Relaxed point defects in HfGaPtLi (F-43m)

Each is one defect in a periodic cell, named by the atoms that it adds and removes. Nearby atoms may have rearranged, and its site needn't be the most stable one. Unless it was free, the lattice is the bulk crystal's, which may come from another functional.

Hf in place of one Li atom (Ga13Hf14Li12Pt13, charge +3), loosely relaxed in r2SCAN+rVV10:
52
Lattice="9.3762 -3.1254 0 0 -9.3762 -3.1254 -3.1254 0 -9.3762" pbc="T T T"
Li 4.705 -10.904 -10.964
Li 1.532 -7.829 -10.966
Pt 4.698 -7.828 -10.964
Pt -1.578 -7.81 -10.933
Hf -0.086 -3.052 -9.455
Hf 0.002 -9.371 -9.377
Ga 3.112 -9.376 -9.378
Hf 6.241 -9.368 -9.363
Ga -0.04 -6.29 -9.405
Hf 3.172 -6.318 -9.45
Ga 6.233 -6.252 -9.372
Ga 3.137 -3.096 -9.42
Hf 6.236 -3.132 -9.358
Pt 4.696 -10.911 -7.786
Li -1.606 -7.855 -7.828
Pt 1.539 -7.79 -7.818
Li 4.687 -7.849 -7.815
Pt -1.543 -4.681 -7.809
Hf 1.558 -4.677 -7.776
Pt 4.639 -4.689 -7.807
Pt 1.546 -1.582 -7.811
Li -1.591 -1.544 -7.805
Ga -0.022 -9.387 -6.259
Hf 3.101 -9.369 -6.261
Hf 6.233 -6.249 -6.269
Ga 6.235 -9.371 -6.241
Hf -0.093 -6.34 -6.175
Ga 3.15 -6.322 -6.21
Ga -0.063 -3.075 -6.195
Ga 6.242 -3.127 -6.249
Hf 3.199 -3.032 -6.18
Pt 7.774 -10.957 -4.659
Li 4.676 -10.914 -4.726
Li 1.563 -7.866 -4.656
Pt 4.671 -7.803 -4.684
Li 7.778 -7.807 -4.664
Pt 1.556 -4.68 -4.724
Li 4.69 -4.712 -4.688
Pt 7.792 -4.686 -4.696
Li 1.545 -1.55 -4.671
Ga 3.115 -9.373 -3.115
Hf 6.218 -9.365 -3.119
Ga 0.002 -6.257 -3.125
Hf 3.105 -6.235 -3.124
Ga 6.233 -6.249 -3.129
Hf 0.002 -3.127 -3.127
Ga 3.11 -3.131 -3.118
Hf 6.229 -3.141 -3.125
Li 1.52 -4.709 -1.582
Li 7.83 -4.695 -1.59
Pt 1.526 -1.526 -1.58
Pt 4.668 -4.689 -1.541

Hf in place of one Li atom (Ga13Hf14Li12Pt13, charge -1, atomic moments summing to 1.7 μB), loosely relaxed in r2SCAN+rVV10:
52
Lattice="9.3762 -3.1254 0 0 -9.3762 -3.1254 -3.1254 0 -9.3762" pbc="T T T"
Li 4.685 -10.915 -10.955
Pt 4.723 -7.859 -10.997
Li 1.54 -7.842 -10.952
Pt -1.583 -7.82 -10.936
Hf -0.018 -9.376 -9.385
Ga 3.125 -9.371 -9.37
Hf 6.243 -9.365 -9.379
Ga -0.041 -6.261 -9.393
Hf 3.171 -6.298 -9.44
Ga 6.235 -6.256 -9.396
Hf -0.071 -3.076 -9.432
Ga 3.125 -3.127 -9.381
Hf 6.236 -3.126 -9.365
Li -1.604 -7.846 -7.854
Pt 4.713 -10.869 -7.77
Pt 1.55 -7.831 -7.831
Li 4.708 -7.833 -7.796
Pt -1.631 -4.669 -7.812
Hf 1.531 -4.684 -7.798
Pt 4.709 -4.706 -7.815
Li -1.623 -1.569 -7.796
Pt 1.554 -1.52 -7.801
Ga -0.025 -9.352 -6.267
Hf 3.114 -9.356 -6.248
Ga 6.257 -9.37 -6.234
Hf -0.064 -6.299 -6.208
Ga 3.131 -6.272 -6.22
Hf 6.238 -6.251 -6.233
Ga -0.029 -3.117 -6.227
Hf 3.168 -3.085 -6.185
Ga 6.215 -3.137 -6.241
Li 4.69 -10.93 -4.714
Li 1.559 -7.85 -4.673
Pt 4.674 -7.808 -4.669
Li 7.792 -7.818 -4.654
Pt 7.791 -4.673 -4.688
Li 1.551 -1.531 -4.684
Pt 7.753 -10.981 -4.642
Pt 1.557 -4.688 -4.624
Li 4.687 -4.737 -4.649
Ga 3.108 -9.399 -3.12
Hf 6.231 -9.377 -3.127
Ga -0.005 -6.276 -3.14
Hf 3.111 -6.259 -3.112
Ga 6.252 -6.259 -3.114
Hf -0.015 -3.101 -3.14
Ga 3.117 -3.118 -3.119
Hf 6.227 -3.124 -3.133
Li 1.509 -4.707 -1.62
Pt 4.678 -4.697 -1.599
Li 7.827 -4.657 -1.591
Pt 1.499 -1.502 -1.61

Hf in place of one Li atom (Ga13Hf14Li12Pt13, charge -3), loosely relaxed in r2SCAN+rVV10:
52
Lattice="9.3762 -3.1254 0 0 -9.3762 -3.1254 -3.1254 0 -9.3762" pbc="T T T"
Li 1.558 -7.869 -10.985
Pt 4.734 -7.867 -11
Li 4.694 -10.914 -10.946
Pt -1.567 -7.817 -10.937
Hf -0.012 -9.371 -9.404
Ga 3.145 -9.368 -9.373
Hf 6.27 -9.358 -9.389
Hf 3.155 -6.283 -9.445
Ga 6.236 -6.258 -9.412
Ga 0.02 -6.234 -9.375
Ga 3.119 -3.165 -9.352
Hf -0.038 -3.072 -9.445
Hf 6.241 -3.12 -9.359
Li -1.574 -7.835 -7.876
Pt 4.75 -10.857 -7.769
Pt 1.565 -7.887 -7.812
Li 4.71 -7.839 -7.813
Pt -1.625 -4.651 -7.834
Hf 1.567 -4.694 -7.818
Pt 4.761 -4.718 -7.813
Li -1.627 -1.602 -7.793
Pt 1.573 -1.489 -7.808
Ga -0.028 -9.349 -6.273
Ga 0.026 -3.135 -6.257
Hf 3.155 -9.375 -6.225
Ga 6.301 -9.371 -6.248
Hf -0.025 -6.301 -6.213
Hf 6.238 -6.272 -6.225
Ga 3.111 -6.238 -6.248
Hf 3.158 -3.081 -6.184
Ga 6.22 -3.141 -6.24
Li 4.764 -10.947 -4.722
Li 1.58 -7.879 -4.679
Pt 4.69 -7.815 -4.671
Li 7.82 -7.815 -4.665
Pt 7.813 -4.688 -4.712
Li 1.549 -1.488 -4.671
Pt 7.761 -11 -4.628
Pt 1.575 -4.678 -4.593
Li 4.696 -4.72 -4.647
Hf 6.264 -3.12 -3.152
Ga 3.117 -9.427 -3.138
Hf 6.255 -9.383 -3.138
Ga 0.015 -6.28 -3.147
Hf 3.121 -6.27 -3.124
Ga 6.276 -6.262 -3.116
Hf -0.016 -3.095 -3.144
Ga 3.133 -3.085 -3.127
Pt 4.69 -4.684 -1.657
Li 1.548 -4.693 -1.64
Li 7.843 -4.648 -1.59
Pt 1.478 -1.502 -1.619

Hf in place of one Li atom (Ga13Hf14Li12Pt13, charge +2, atomic moments summing to 0.8 μB), loosely relaxed in r2SCAN+rVV10:
52
Lattice="9.3762 -3.1254 0 0 -9.3762 -3.1254 -3.1254 0 -9.3762" pbc="T T T"
Li 4.695 -10.917 -10.952
Pt 4.7 -7.841 -10.976
Pt -1.579 -7.82 -10.934
Li 1.535 -7.819 -10.948
Hf -0.1 -3.079 -9.459
Hf 0.001 -9.371 -9.377
Ga 3.108 -9.377 -9.376
Hf 6.247 -9.373 -9.371
Ga -0.053 -6.278 -9.406
Hf 3.182 -6.289 -9.442
Ga 6.234 -6.254 -9.382
Ga 3.148 -3.095 -9.427
Hf 6.243 -3.131 -9.36
Pt 4.704 -10.892 -7.777
Li -1.597 -7.842 -7.833
Pt 1.533 -7.772 -7.817
Li 4.699 -7.839 -7.812
Pt -1.567 -4.678 -7.813
Hf 1.576 -4.666 -7.803
Pt 4.674 -4.692 -7.812
Li -1.587 -1.558 -7.804
Pt 1.534 -1.599 -7.812
Ga -0.017 -9.372 -6.265
Hf 3.099 -9.357 -6.267
Hf 6.241 -6.246 -6.255
Ga 6.24 -9.367 -6.236
Hf -0.095 -6.307 -6.178
Ga 3.154 -6.3 -6.201
Ga -0.065 -3.1 -6.193
Hf 3.203 -3.074 -6.173
Ga 6.241 -3.131 -6.245
Pt 7.779 -10.954 -4.662
Li 4.66 -10.92 -4.728
Li 1.554 -7.853 -4.668
Pt 4.674 -7.808 -4.678
Pt 1.539 -4.689 -4.694
Li 4.706 -4.736 -4.655
Pt 7.794 -4.675 -4.689
Li 1.551 -1.562 -4.684
Li 7.766 -7.814 -4.639
Ga 3.115 -9.38 -3.115
Hf 6.209 -9.375 -3.112
Ga -0.005 -6.27 -3.123
Hf 3.103 -6.249 -3.119
Ga 6.238 -6.248 -3.116
Hf -0.008 -3.118 -3.134
Ga 3.111 -3.134 -3.13
Hf 6.226 -3.13 -3.132
Li 1.501 -4.723 -1.612
Pt 4.661 -4.684 -1.558
Li 7.838 -4.663 -1.602
Pt 1.532 -1.528 -1.587

Hf in place of one Li atom (Ga13Hf14Li12Pt13, charge -2, atomic moments summing to 0.9 μB), loosely relaxed in r2SCAN+rVV10:
52
Lattice="9.3762 -3.1254 0 0 -9.3762 -3.1254 -3.1254 0 -9.3762" pbc="T T T"
Hf 6.239 -12.494 -12.487
Li 4.691 -10.909 -10.962
Pt 4.719 -7.868 -11.002
Li 1.538 -7.837 -10.95
Pt -1.577 -7.812 -10.94
Hf -0.023 -9.377 -9.395
Ga 3.128 -9.375 -9.374
Hf 6.244 -9.368 -9.382
Hf 3.177 -6.295 -9.434
Ga 6.225 -6.255 -9.405
Ga -0.026 -6.239 -9.377
Hf -0.084 -3.076 -9.425
Ga 3.124 -3.144 -9.357
Li -1.603 -7.848 -7.864
Pt 4.72 -10.859 -7.764
Pt 1.553 -7.867 -7.828
Li 4.715 -7.849 -7.798
Pt -1.651 -4.662 -7.819
Hf 1.545 -4.709 -7.796
Pt 4.742 -4.71 -7.811
Li -1.646 -1.59 -7.783
Pt 1.548 -1.521 -7.81
Ga -0.033 -9.344 -6.272
Hf 3.128 -9.363 -6.231
Ga 6.269 -9.378 -6.23
Hf -0.058 -6.288 -6.222
Ga 3.119 -6.253 -6.243
Hf 6.224 -6.264 -6.216
Ga -0.018 -3.129 -6.242
Hf 3.168 -3.082 -6.189
Ga 6.213 -3.136 -6.239
Li 4.702 -10.949 -4.701
Li 1.563 -7.854 -4.682
Pt 4.674 -7.811 -4.664
Li 7.794 -7.817 -4.652
Pt 7.794 -4.675 -4.695
Li 1.549 -1.521 -4.682
Pt 7.743 -10.989 -4.632
Pt 1.558 -4.673 -4.604
Li 4.68 -4.726 -4.648
Ga -0.005 -6.276 -3.151
Ga 3.103 -9.41 -3.122
Hf 6.228 -9.376 -3.127
Hf 3.11 -6.257 -3.119
Ga 6.257 -6.254 -3.106
Hf -0.029 -3.091 -3.136
Ga 3.117 -3.102 -3.115
Hf 6.231 -3.122 -3.141
Li 1.51 -4.703 -1.627
Pt 4.672 -4.685 -1.61
Li 7.828 -4.639 -1.589
Pt 1.482 -1.492 -1.615

Hf in place of one Pt atom (Ga13Hf14Li13Pt12, charge +2, atomic moments summing to 1.6 μB), loosely relaxed in r2SCAN+rVV10:
52
Lattice="9.3762 -3.1254 0 0 -9.3762 -3.1254 -3.1254 0 -9.3762" pbc="T T T"
Li 4.67 -10.947 -10.954
Li 1.585 -7.852 -10.949
Hf -1.547 -7.817 -10.931
Pt 4.639 -7.776 -10.945
Ga 3.132 -9.378 -9.368
Hf 3.116 -6.25 -9.371
Ga 6.255 -6.254 -9.385
Ga 0.001 -6.239 -9.385
Hf 0.023 -3.111 -9.38
Ga 3.128 -3.127 -9.383
Hf 0.103 -9.482 -9.27
Hf 6.17 -9.285 -9.301
Pt 4.664 -10.931 -7.781
Li -1.548 -7.819 -7.808
Pt 1.602 -7.813 -7.763
Li 4.625 -7.757 -7.773
Li 1.574 -4.678 -7.833
Pt 4.658 -4.724 -7.835
Pt -1.561 -4.628 -7.783
Li -1.559 -1.585 -7.818
Pt 1.626 -1.583 -7.818
Hf 3.141 -9.386 -6.253
Ga 6.249 -9.377 -6.263
Hf 0.01 -6.219 -6.26
Hf 6.248 -6.243 -6.255
Ga 0.009 -3.126 -6.251
Hf 3.136 -3.132 -6.257
Ga 6.249 -3.102 -6.281
Ga 0.005 -9.391 -6.249
Ga 3.113 -6.238 -6.237
Li 4.698 -10.959 -4.707
Pt 7.801 -10.928 -4.734
Li 1.559 -7.816 -4.726
Pt 4.724 -7.797 -4.729
Li 7.804 -7.821 -4.711
Li 4.744 -4.652 -4.737
Pt 7.799 -4.713 -4.654
Pt 1.573 -4.645 -4.722
Li 1.639 -1.649 -4.626
Hf 6.263 -9.374 -3.16
Hf 3.198 -6.183 -3.185
Ga 3.107 -9.373 -3.149
Ga 0.016 -6.253 -3.118
Ga 6.235 -6.266 -3.134
Ga 3.151 -3.154 -3.124
Hf -0.019 -3.126 -3.144
Hf 6.253 -3.121 -3.127
Li 1.558 -4.667 -1.573
Li 7.755 -4.748 -1.603
Pt 4.731 -4.649 -1.572
Pt 1.567 -1.614 -1.612
Hf 9.309 -3.207 -0.098

Hf in place of one Pt atom (Ga13Hf14Li13Pt12, charge -2, atomic moments summing to 1.8 μB), loosely relaxed in r2SCAN+rVV10:
52
Lattice="9.3762 -3.1254 0 0 -9.3762 -3.1254 -3.1254 0 -9.3762" pbc="T T T"
Li 4.666 -10.939 -10.966
Li 1.55 -7.826 -10.958
Pt 4.618 -7.769 -10.95
Hf -1.565 -7.81 -10.938
Ga 3.105 -9.38 -9.368
Ga 6.217 -6.261 -9.366
Ga -0.006 -6.24 -9.358
Hf 3.092 -6.247 -9.37
Hf -0.001 -3.115 -9.365
Ga 3.125 -3.136 -9.382
Hf 0.044 -9.437 -9.319
Hf 6.168 -9.333 -9.338
Pt 4.632 -10.934 -7.763
Li -1.571 -7.815 -7.817
Pt 1.591 -7.805 -7.759
Li 4.639 -7.802 -7.779
Li 1.563 -4.687 -7.811
Pt 4.635 -4.717 -7.801
Pt -1.579 -4.643 -7.779
Li -1.589 -1.567 -7.815
Pt 1.596 -1.591 -7.822
Ga 6.239 -9.377 -6.263
Hf -0.012 -6.233 -6.26
Ga -0.009 -3.118 -6.257
Ga 6.235 -3.114 -6.265
Ga -0.012 -9.39 -6.248
Hf 3.109 -9.381 -6.225
Ga 3.111 -6.248 -6.23
Hf 6.238 -6.242 -6.247
Hf 3.133 -3.117 -6.248
Li 4.676 -10.951 -4.697
Pt 7.768 -10.927 -4.733
Li 1.533 -7.816 -4.703
Pt 4.709 -7.814 -4.725
Li 7.8 -7.838 -4.7
Li 4.69 -4.678 -4.71
Pt 7.795 -4.715 -4.656
Pt 1.537 -4.637 -4.735
Li 1.575 -1.602 -4.659
Hf 3.137 -6.187 -3.183
Ga 3.101 -9.378 -3.13
Hf 6.237 -9.379 -3.145
Ga -0.007 -6.262 -3.112
Ga 6.221 -6.253 -3.13
Hf -0.03 -3.137 -3.128
Ga 3.116 -3.148 -3.114
Hf 6.233 -3.124 -3.136
Li 7.787 -4.71 -1.58
Pt 4.708 -4.639 -1.56
Pt 1.548 -1.615 -1.589
Li 1.551 -4.684 -1.532
Hf 9.334 -3.158 -0.042

Hf in place of one Pt atom (Ga13Hf14Li13Pt12, charge -1, atomic moments summing to 2.5 μB), loosely relaxed in r2SCAN+rVV10:
52
Lattice="9.3762 -3.1254 0 0 -9.3762 -3.1254 -3.1254 0 -9.3762" pbc="T T T"
Li 4.674 -10.937 -10.957
Li 1.544 -7.833 -10.954
Hf -1.588 -7.813 -10.918
Pt 4.619 -7.775 -10.947
Ga 3.112 -9.378 -9.37
Hf 3.098 -6.251 -9.37
Ga 6.227 -6.256 -9.371
Ga -0.013 -6.24 -9.366
Hf 0.002 -3.116 -9.371
Ga 3.124 -3.131 -9.381
Hf 0.063 -9.448 -9.3
Hf 6.168 -9.293 -9.31
Pt 4.639 -10.931 -7.772
Li -1.577 -7.816 -7.808
Pt 1.589 -7.809 -7.762
Li 4.624 -7.781 -7.761
Li 1.562 -4.683 -7.82
Pt 4.638 -4.719 -7.815
Pt -1.576 -4.634 -7.776
Li -1.586 -1.569 -7.816
Pt 1.599 -1.589 -7.819
Ga 6.238 -9.375 -6.258
Hf -0.012 -6.229 -6.26
Ga -0.009 -3.118 -6.253
Hf 3.125 -3.122 -6.252
Ga 6.227 -3.124 -6.256
Ga -0.011 -9.389 -6.248
Hf 3.116 -9.385 -6.229
Ga 3.104 -6.242 -6.232
Hf 6.235 -6.24 -6.245
Li 4.676 -10.954 -4.697
Pt 7.772 -10.928 -4.733
Li 1.54 -7.815 -4.707
Pt 4.705 -7.81 -4.724
Li 7.797 -7.833 -4.701
Li 4.695 -4.674 -4.712
Pt 1.54 -4.639 -4.728
Pt 7.79 -4.715 -4.65
Li 1.591 -1.618 -4.644
Hf 3.158 -6.189 -3.186
Ga 3.093 -9.377 -3.132
Hf 6.238 -9.375 -3.149
Ga -0.001 -6.257 -3.123
Ga 6.219 -6.26 -3.131
Ga 3.121 -3.152 -3.117
Hf -0.031 -3.135 -3.134
Hf 6.23 -3.125 -3.13
Li 1.55 -4.682 -1.55
Li 7.767 -4.725 -1.591
Pt 4.708 -4.647 -1.559
Pt 1.549 -1.615 -1.597
Hf 9.317 -3.175 -0.072

Hf in place of one Pt atom (Ga13Hf14Li13Pt12, charge -3, atomic moments summing to 0.8 μB), relaxed in r2SCAN+rVV10:
52
Lattice="9.3762 -3.1254 0 0 -9.3762 -3.1254 -3.1254 0 -9.3762" pbc="T T T"
Li 4.671 -10.932 -10.955
Li 1.548 -7.822 -10.954
Hf -1.558 -7.832 -10.914
Pt 4.623 -7.776 -10.948
Ga 3.107 -9.379 -9.371
Hf 6.211 -9.347 -9.36
Ga 6.22 -6.259 -9.367
Ga -0.018 -6.237 -9.367
Hf 3.095 -6.242 -9.369
Hf 0 -3.11 -9.372
Ga 3.127 -3.137 -9.386
Hf 0.029 -9.405 -9.34
Pt 4.63 -10.925 -7.768
Li -1.578 -7.825 -7.816
Pt 1.595 -7.791 -7.762
Li 4.654 -7.816 -7.797
Li 1.554 -4.69 -7.807
Pt 4.628 -4.721 -7.799
Pt -1.574 -4.637 -7.771
Li -1.58 -1.565 -7.817
Pt 1.599 -1.599 -7.835
Ga 6.24 -9.373 -6.264
Hf -0.014 -6.232 -6.257
Ga -0.006 -3.109 -6.25
Ga 6.22 -3.122 -6.251
Ga -0.011 -9.392 -6.25
Hf 3.108 -9.379 -6.221
Ga 3.111 -6.25 -6.227
Hf 6.233 -6.229 -6.242
Hf 3.129 -3.117 -6.246
Li 4.683 -10.949 -4.698
Pt 7.764 -10.926 -4.736
Li 1.532 -7.814 -4.695
Pt 4.707 -7.813 -4.723
Li 7.802 -7.834 -4.706
Li 4.672 -4.688 -4.702
Pt 1.536 -4.646 -4.725
Li 1.561 -1.584 -4.674
Pt 7.788 -4.724 -4.644
Ga 3.114 -9.378 -3.141
Hf 6.236 -9.373 -3.145
Ga -0.006 -6.26 -3.112
Ga 6.223 -6.257 -3.125
Hf 3.119 -6.22 -3.146
Hf -0.025 -3.152 -3.132
Ga 3.112 -3.143 -3.122
Hf 6.231 -3.124 -3.146
Li 7.797 -4.714 -1.579
Pt 4.709 -4.635 -1.563
Pt 1.542 -1.614 -1.595
Li 1.551 -4.688 -1.545
Hf 9.337 -3.142 -0.029

Hf in place of one Pt atom (Ga13Hf14Li13Pt12, charge -5, atomic moments summing to 0.9 μB), loosely relaxed in r2SCAN+rVV10:
52
Lattice="9.3762 -3.1254 0 0 -9.3762 -3.1254 -3.1254 0 -9.3762" pbc="T T T"
Li 4.707 -10.936 -10.987
Li 1.538 -7.838 -10.958
Pt 4.631 -7.764 -10.951
Hf -1.586 -7.762 -10.916
Ga 3.126 -9.383 -9.379
Hf 6.228 -9.356 -9.354
Ga -0.013 -6.272 -9.39
Hf 3.105 -6.252 -9.368
Ga 6.242 -6.262 -9.375
Hf 0.018 -3.108 -9.37
Ga 3.162 -3.136 -9.386
Hf 0.062 -9.426 -9.324
Pt 4.634 -10.941 -7.768
Li -1.541 -7.842 -7.828
Pt 1.619 -7.799 -7.756
Li 4.676 -7.821 -7.804
Li 1.571 -4.697 -7.817
Pt 4.649 -4.741 -7.794
Pt -1.547 -4.625 -7.769
Pt 1.622 -1.594 -7.841
Li -1.575 -1.537 -7.826
Ga 0.011 -9.397 -6.255
Ga 6.26 -9.383 -6.286
Hf 0.005 -6.235 -6.262
Ga 0.01 -3.095 -6.264
Hf 3.163 -3.117 -6.267
Ga 6.295 -3.09 -6.3
Hf 3.121 -9.382 -6.215
Ga 3.136 -6.259 -6.223
Hf 6.253 -6.235 -6.249
Pt 7.769 -10.922 -4.764
Pt 1.554 -4.624 -4.755
Li 4.688 -10.935 -4.683
Li 1.543 -7.819 -4.675
Pt 4.737 -7.842 -4.736
Li 7.824 -7.838 -4.709
Li 4.713 -4.665 -4.729
Li 1.596 -1.6 -4.675
Pt 7.796 -4.734 -4.643
Hf 3.177 -6.199 -3.182
Hf 6.246 -3.123 -3.152
Hf 6.259 -9.373 -3.145
Ga 3.073 -9.329 -3.08
Ga 0.033 -6.267 -3.115
Ga 6.224 -6.261 -3.126
Hf -0.007 -3.162 -3.141
Ga 3.139 -3.156 -3.127
Li 1.582 -4.693 -1.55
Li 7.813 -4.723 -1.589
Pt 1.569 -1.629 -1.61
Pt 4.743 -4.62 -1.547
Hf 9.327 -3.172 -0.067

Hf in place of one Pt atom (Ga13Hf14Li13Pt12, charge +1, atomic moments summing to 2.4 μB), loosely relaxed in r2SCAN+rVV10:
52
Lattice="9.3762 -3.1254 0 0 -9.3762 -3.1254 -3.1254 0 -9.3762" pbc="T T T"
Li 4.692 -10.944 -10.96
Li 1.575 -7.845 -10.954
Hf -1.543 -7.818 -10.927
Pt 4.636 -7.779 -10.947
Ga 3.134 -9.379 -9.371
Hf 3.119 -6.252 -9.373
Ga 6.254 -6.255 -9.387
Ga -0.001 -6.244 -9.376
Hf 0.021 -3.118 -9.382
Ga 3.139 -3.121 -9.382
Hf 0.113 -9.49 -9.266
Hf 6.158 -9.275 -9.291
Pt 4.657 -10.931 -7.781
Li -1.551 -7.817 -7.803
Pt 1.602 -7.813 -7.762
Li 4.629 -7.76 -7.768
Li 1.578 -4.678 -7.835
Pt 4.658 -4.719 -7.837
Pt -1.562 -4.629 -7.782
Li -1.56 -1.583 -7.821
Pt 1.615 -1.582 -7.818
Hf 3.143 -9.384 -6.251
Ga 6.253 -9.376 -6.261
Hf 0.007 -6.222 -6.262
Hf 6.25 -6.245 -6.257
Ga 0.007 -3.127 -6.254
Hf 3.132 -3.126 -6.263
Ga 6.249 -3.109 -6.273
Ga 0.005 -9.387 -6.248
Ga 3.116 -6.238 -6.241
Li 4.695 -10.959 -4.705
Pt 7.797 -10.927 -4.735
Li 1.565 -7.813 -4.719
Pt 4.726 -7.801 -4.731
Li 7.804 -7.826 -4.706
Li 4.737 -4.656 -4.736
Pt 7.8 -4.712 -4.654
Pt 1.567 -4.64 -4.727
Li 1.639 -1.65 -4.622
Hf 6.257 -9.377 -3.155
Hf 3.211 -6.163 -3.217
Ga 3.099 -9.377 -3.141
Ga 0.021 -6.26 -3.117
Ga 6.236 -6.265 -3.135
Ga 3.149 -3.155 -3.121
Hf -0.022 -3.127 -3.141
Hf 6.248 -3.121 -3.124
Li 1.562 -4.677 -1.575
Pt 4.728 -4.655 -1.563
Li 7.759 -4.74 -1.607
Pt 1.568 -1.616 -1.613
Hf 9.31 -3.207 -0.106

Hf in place of one Ga atom (Ga12Hf14Li13Pt13, charge -3, atomic moments summing to 3 μB), loosely relaxed in r2SCAN+rVV10:
52
Lattice="9.3762 -3.1254 0 0 -9.3762 -3.1254 -3.1254 0 -9.3762" pbc="T T T"
Pt -1.621 -7.926 -11.053
Li 4.736 -10.952 -10.963
Li 1.606 -7.891 -11.036
Pt 4.684 -7.824 -10.971
Hf -0.005 -9.371 -9.382
Ga 3.158 -9.402 -9.388
Hf 6.306 -9.362 -9.378
Hf 3.087 -6.252 -9.364
Ga 6.203 -6.267 -9.356
Hf -0.016 -6.239 -9.351
Hf -0.018 -3.206 -9.353
Ga 3.125 -3.15 -9.403
Pt 4.713 -10.945 -7.817
Pt 1.674 -7.951 -7.763
Li -1.632 -7.91 -7.754
Li 4.675 -7.839 -7.801
Pt 4.635 -4.669 -7.799
Li -1.595 -1.604 -7.818
Pt 1.587 -1.579 -7.831
Li 1.677 -4.602 -7.7
Pt -1.726 -4.547 -7.671
Ga 0.026 -9.4 -6.261
Hf -0.005 -6.241 -6.321
Ga -0.026 -3.108 -6.255
Ga 6.248 -3.143 -6.285
Hf 3.171 -9.446 -6.198
Ga 6.242 -9.365 -6.246
Ga 3.111 -6.296 -6.23
Hf 6.158 -6.194 -6.183
Hf 3.142 -3.09 -6.235
Li 4.701 -11.023 -4.657
Pt 7.809 -10.95 -4.717
Li 1.55 -7.859 -4.701
Li 7.792 -7.826 -4.749
Pt 1.555 -4.656 -4.712
Pt 7.8 -4.67 -4.683
Li 1.573 -1.549 -4.685
Pt 4.672 -7.834 -4.645
Li 4.648 -4.672 -4.645
Ga 0.001 -6.279 -3.169
Hf -0.034 -3.125 -3.167
Hf 6.269 -3.109 -3.157
Ga 3.105 -9.448 -3.135
Hf 6.266 -9.406 -3.145
Ga 6.254 -6.274 -3.14
Hf 3.079 -6.239 -3.118
Ga 3.132 -3.141 -3.133
Pt 4.768 -4.658 -1.68
Li 1.462 -4.601 -1.667
Li 7.76 -4.735 -1.605
Pt 1.539 -1.625 -1.581
Hf 9.329 -3.192 -0.058

Hf in place of one Ga atom (Ga12Hf14Li13Pt13, charge -2, atomic moments summing to 2.3 μB), loosely relaxed in r2SCAN+rVV10:
52
Lattice="9.3762 -3.1254 0 0 -9.3762 -3.1254 -3.1254 0 -9.3762" pbc="T T T"
Pt -1.617 -7.878 -11.115
Li 4.743 -10.944 -10.971
Li 1.618 -7.886 -11.017
Pt 4.712 -7.817 -10.975
Ga 3.18 -9.393 -9.378
Hf 6.304 -9.383 -9.369
Hf -0.01 -9.333 -9.368
Hf 3.159 -6.278 -9.369
Ga 6.235 -6.249 -9.368
Hf -0.022 -3.107 -9.353
Ga 3.123 -3.133 -9.38
Hf -0.055 -6.307 -9.334
Pt 4.726 -10.953 -7.797
Pt 1.721 -7.881 -7.763
Li 4.719 -7.835 -7.792
Pt 4.661 -4.659 -7.802
Li -1.593 -1.545 -7.807
Pt 1.592 -1.541 -7.823
Li -1.674 -7.935 -7.696
Li 1.632 -4.637 -7.746
Pt -1.633 -4.529 -7.727
Ga 0.035 -9.379 -6.269
Ga 6.268 -9.351 -6.253
Hf -0.011 -6.261 -6.295
Ga 6.259 -3.115 -6.29
Hf 3.194 -9.42 -6.211
Ga 3.137 -6.27 -6.232
Hf 6.202 -6.186 -6.206
Ga -0.004 -3.078 -6.246
Hf 3.143 -3.084 -6.248
Li 4.718 -10.979 -4.668
Pt 7.787 -10.957 -4.723
Li 1.564 -7.869 -4.716
Pt 4.71 -7.818 -4.665
Li 7.806 -7.807 -4.745
Pt 1.568 -4.651 -4.713
Li 4.662 -4.667 -4.683
Pt 7.791 -4.653 -4.667
Li 1.585 -1.527 -4.69
Ga 0.001 -6.267 -3.186
Hf 3.103 -6.258 -3.162
Hf -0.014 -3.113 -3.167
Ga 3.125 -9.411 -3.142
Hf 6.281 -9.388 -3.144
Ga 6.256 -6.261 -3.127
Ga 3.133 -3.13 -3.13
Hf 6.23 -3.144 -3.112
Li 7.788 -4.725 -1.604
Li 1.502 -4.627 -1.646
Pt 1.555 -1.588 -1.595
Pt 4.671 -4.713 -1.543
Hf 9.331 -3.173 -0.071

Hf in place of one Ga atom (Ga12Hf14Li13Pt13, charge -4, atomic moments summing to 2.3 μB), loosely relaxed in r2SCAN+rVV10:
52
Lattice="9.3762 -3.1254 0 0 -9.3762 -3.1254 -3.1254 0 -9.3762" pbc="T T T"
Pt -1.639 -8.004 -11.07
Li 1.599 -7.889 -11.045
Pt 4.685 -7.818 -10.984
Li 4.759 -10.943 -10.949
Hf -0.001 -9.361 -9.387
Ga 3.165 -9.4 -9.397
Hf 6.38 -9.331 -9.402
Hf 3.086 -6.261 -9.369
Hf -0.038 -6.22 -9.364
Hf -0.046 -3.264 -9.368
Ga 3.127 -3.15 -9.4
Ga 6.214 -6.278 -9.348
Pt 4.716 -10.929 -7.827
Pt 1.681 -7.952 -7.759
Li -1.629 -7.907 -7.77
Li 4.691 -7.852 -7.814
Pt 4.628 -4.679 -7.799
Li -1.592 -1.617 -7.811
Pt 1.585 -1.587 -7.836
Li 1.691 -4.606 -7.697
Pt -1.732 -4.531 -7.604
Ga 0.03 -9.391 -6.263
Hf -0.008 -6.243 -6.319
Ga -0.016 -3.105 -6.254
Ga 6.241 -3.145 -6.283
Hf 3.173 -9.442 -6.198
Ga 6.234 -9.365 -6.237
Ga 3.105 -6.3 -6.217
Hf 6.136 -6.183 -6.156
Hf 3.15 -3.087 -6.234
Pt 7.813 -10.946 -4.713
Li 1.559 -7.857 -4.681
Li 7.788 -7.83 -4.749
Pt 7.799 -4.659 -4.685
Pt 1.556 -4.647 -4.711
Li 1.583 -1.54 -4.693
Li 4.684 -11.04 -4.634
Pt 4.653 -7.833 -4.623
Li 4.631 -4.674 -4.621
Ga 0.013 -6.289 -3.161
Hf -0.046 -3.112 -3.186
Hf 6.277 -3.089 -3.166
Ga 3.102 -9.472 -3.136
Hf 6.265 -9.408 -3.141
Ga 6.252 -6.277 -3.142
Hf 3.058 -6.227 -3.067
Ga 3.149 -3.138 -3.133
Pt 4.825 -4.642 -1.69
Li 1.42 -4.538 -1.734
Li 7.746 -4.739 -1.618
Pt 1.535 -1.632 -1.598
Hf 9.317 -3.215 -0.068
